Relaxed surfaces of GeCu5Pd4 (P4/m)

Miller indices refer to the conventional cell with roughly a = 6.1 Å, c = 3.5 Å. A slab's termination, or an adsorbate's site, needn't be the most stable one. Unless it was free, the lattice is the bulk crystal's, which may come from another functional.

A (121) slab (20 Cu, 4 Ge and 16 Pd atoms), relaxed in r2SCAN:
40
Lattice="7.0934 0 0 3.2327 8.6175 0 0 0 20.8987" pbc="T T F"
Ge 1.742 2.152 7.086
Cu 6.568 4.021 7.116
Cu 4.503 5.69 7.109
Cu 9.289 7.415 7.236
Cu 4.045 0.351 7.265
Pd 6.432 1.403 7.284
Pd 1.987 4.822 7.32
Pd 4.769 8.259 7.325
Pd 4.148 3.058 7.36
Cu 6.9 6.505 7.361
Pd 2.948 1.485 9.323
Pd 7.856 3.207 9.277
Pd 5.638 4.909 9.301
Pd 3.469 6.666 9.324
Cu 8.06 5.889 9.435
Cu 6.02 7.545 9.408
Cu 8.386 8.378 9.352
Cu 0.427 0.63 9.483
Cu 5.464 2.254 9.467
Ge 3.17 4.085 9.463
Cu 4.422 1.025 11.416
Ge 4.912 6.188 11.435
Cu 9.711 8.019 11.431
Cu 6.789 1.895 11.547
Cu 2.062 2.729 11.491
Cu 7.115 4.384 11.463
Pd 1.901 0.17 11.575
Pd 4.613 3.607 11.575
Pd 2.443 5.364 11.598
Pd 7.319 7.066 11.622
Cu 8.275 3.768 13.538
Pd 3.934 7.215 13.538
Pd 5.51 0.253 13.615
Cu 0.804 1.305 13.633
Pd 3.313 2.014 13.574
Pd 6.095 5.451 13.578
Cu 5.886 2.858 13.662
Cu 3.578 4.583 13.79
Cu 8.607 6.252 13.783
Ge 6.34 8.122 13.812

A (121) slab with H2O added as an adsorbate (20 Cu, 4 Ge, 2 H, 1 O and 16 Pd atoms), relaxed in r2SCAN with the first 20 atoms held:
43
Lattice="7.0934 0 0 3.2327 8.6175 0 0 0 20.8987" pbc="T T F"
Ge 1.742 2.152 5.836
Cu 6.568 4.021 5.866
Cu 4.503 5.69 5.859
Cu 4.045 0.351 6.015
Pd 6.432 1.403 6.034
Cu 9.289 7.415 5.986
Pd 4.148 3.058 6.11
Pd 1.987 4.822 6.07
Cu 6.9 6.505 6.111
Pd 4.769 8.259 6.075
Pd 7.856 3.207 8.027
Pd 2.948 1.485 8.073
Pd 5.638 4.909 8.051
Pd 3.469 6.666 8.074
Cu 8.386 8.378 8.102
Cu 0.427 0.63 8.233
Cu 5.464 2.254 8.217
Ge 3.17 4.085 8.213
Cu 8.06 5.889 8.185
Cu 6.02 7.545 8.158
Cu 4.424 1.028 10.163
Cu 2.062 2.73 10.235
Cu 7.112 4.384 10.199
Ge 4.892 6.195 10.18
Cu 9.701 8.014 10.183
Pd 1.894 0.168 10.322
Cu 6.79 1.893 10.289
Pd 4.605 3.619 10.348
Pd 2.449 5.356 10.377
Pd 7.311 7.062 10.362
Pd 3.296 1.972 12.309
Cu 8.234 3.748 12.273
Pd 6.081 5.434 12.312
Pd 3.914 7.213 12.289
Pd 5.492 0.238 12.369
Cu 0.787 1.285 12.388
Cu 5.878 2.823 12.406
Cu 8.565 6.255 12.536
Cu 3.516 4.572 12.627
Ge 6.32 8.092 12.566
H 3.981 3.459 14.848
O 3.792 4.405 14.766
H 4.647 4.84 14.889

A (121) slab with NH3 added as an adsorbate (20 Cu, 4 Ge, 3 H, 1 N and 16 Pd atoms), relaxed in r2SCAN with the first 20 atoms held:
44
Lattice="7.0934 0 0 3.2327 8.6175 0 0 0 20.8987" pbc="T T F"
Ge 1.742 2.152 5.836
Cu 6.568 4.021 5.866
Cu 4.503 5.69 5.859
Cu 4.045 0.351 6.015
Pd 6.432 1.403 6.034
Cu 9.289 7.415 5.986
Pd 4.148 3.058 6.11
Pd 1.987 4.822 6.07
Cu 6.9 6.505 6.111
Pd 4.769 8.259 6.075
Pd 7.856 3.207 8.027
Pd 2.948 1.485 8.073
Pd 5.638 4.909 8.051
Pd 3.469 6.666 8.074
Cu 8.386 8.378 8.102
Cu 0.427 0.63 8.233
Cu 5.464 2.254 8.217
Ge 3.17 4.085 8.213
Cu 8.06 5.889 8.185
Cu 6.02 7.545 8.158
Cu 4.419 1.017 10.16
Cu 2.069 2.739 10.225
Cu 7.118 4.391 10.198
Ge 4.905 6.198 10.169
Cu 9.704 8.026 10.177
Pd 1.894 0.175 10.317
Cu 6.791 1.902 10.298
Pd 4.61 3.604 10.311
Pd 2.43 5.389 10.399
Pd 7.321 7.051 10.415
Pd 3.286 1.987 12.314
Cu 8.238 3.71 12.26
Pd 6.047 5.406 12.307
Pd 3.915 7.189 12.277
Pd 5.477 0.232 12.355
Cu 0.772 1.26 12.395
Cu 5.847 2.82 12.422
Cu 3.583 4.526 12.535
Ge 6.282 8.108 12.548
Cu 8.589 6.17 12.696
N 8.518 6.257 14.754
H 7.572 6.099 15.087
H 8.814 7.177 15.063
H 9.126 5.566 15.179
